Relaxed point defects in CoCuAl2 (Fm-3m)

Each is one defect in a periodic cell, named by the atoms that it adds and removes. Nearby atoms may have rearranged, and its site needn't be the most stable one. Unless it was free, the lattice is the bulk crystal's, which may come from another functional.

One Co vacancy (Al44Co21Cu22, net moment 1.2 μB), relaxed in r2SCAN:
87
Lattice="5.7951 -2.903 -8.6944 -8.6944 -5.7951 -2.903 -8.698 5.7987 -2.8993" pbc="T T T"
Al -10.157 -1.459 -13.056
Al -7.237 -4.363 -13.036
Al -7.235 -1.441 -13.038
Co -5.768 -5.832 -11.598
Cu -11.596 -2.898 -11.57
Co -8.72 -2.9 -11.63
Cu -5.799 -2.9 -11.595
Cu -8.704 -0.005 -11.598
Co -5.777 0.027 -11.597
Al -4.341 -7.258 -10.156
Al -7.247 -4.349 -10.162
Al -7.253 -1.452 -10.156
Al -4.348 1.455 -10.152
Al -1.462 1.454 -10.152
Al -4.355 -4.345 -10.142
Al -1.447 -4.342 -10.142
Al -4.354 -1.455 -10.144
Al -1.45 -1.46 -10.139
Al -13.055 -1.442 -10.136
Al -10.139 -1.444 -10.141
Al -7.256 1.444 -10.144
Cu -5.795 -5.799 -8.705
Co -2.905 -5.832 -8.723
Co -11.597 -2.897 -8.715
Cu -8.693 -2.898 -8.698
Co -5.806 -2.899 -8.701
Cu -2.901 -2.899 -8.694
Co 0.012 -2.901 -8.699
Cu 2.865 -2.9 -8.698
Cu -11.593 0.002 -8.696
Co -8.694 0.002 -8.694
Cu -5.801 0 -8.696
Co -2.906 0.027 -8.723
Cu -0.009 0.002 -8.696
Co -5.78 2.899 -8.72
Al -4.345 -4.356 -7.254
Al -1.458 -4.357 -7.252
Al -10.149 -4.341 -7.26
Al -7.243 -4.347 -7.255
Al -13.032 -1.452 -7.253
Al -4.347 -1.45 -7.251
Al -1.455 -1.444 -7.254
Al -10.142 -1.455 -7.243
Al -7.25 -1.449 -7.246
Al 1.435 -1.447 -7.244
Al -4.354 1.447 -7.242
Al -1.448 1.441 -7.237
Al -10.139 1.457 -7.245
Al -7.253 1.456 -7.243
Co -5.817 -5.799 -5.777
Cu -11.588 -2.901 -5.801
Co -8.692 -2.926 -5.773
Cu -5.796 -2.899 -5.8
Co -2.904 -2.901 -5.803
Cu -0.004 -2.902 -5.801
Cu -14.463 0.001 -5.799
Co -11.609 0.002 -5.798
Cu -8.696 0 -5.803
Co -5.792 0 -5.796
Cu -2.904 -0.002 -5.798
Co 0 -0.002 -5.782
Co -8.693 2.932 -5.773
Cu -5.802 2.9 -5.792
Al -4.341 -4.344 -4.352
Al -1.458 -1.455 -4.355
Al 1.458 -1.458 -4.36
Al -10.147 -1.44 -4.358
Al -7.243 -1.444 -4.352
Al -10.15 1.443 -4.355
Al -7.242 1.445 -4.355
Al -10.135 -4.354 -4.345
Al -7.25 -4.354 -4.344
Al -4.344 -1.447 -4.341
Al -4.35 1.45 -4.335
Al -7.256 4.359 -4.341
Cu -8.696 -2.867 -2.902
Co -5.82 -2.926 -2.9
Cu -2.893 -2.894 -2.899
Co -8.696 0.002 -2.901
Cu -5.798 0 -2.901
Co -2.878 0.001 -2.867
Cu -0.001 -0.001 -2.927
Cu -8.697 2.87 -2.901
Co -5.83 2.933 -2.899
Al -4.362 -1.459 -1.459
Al -4.36 1.464 -1.461
Al -1.44 -1.44 -1.44
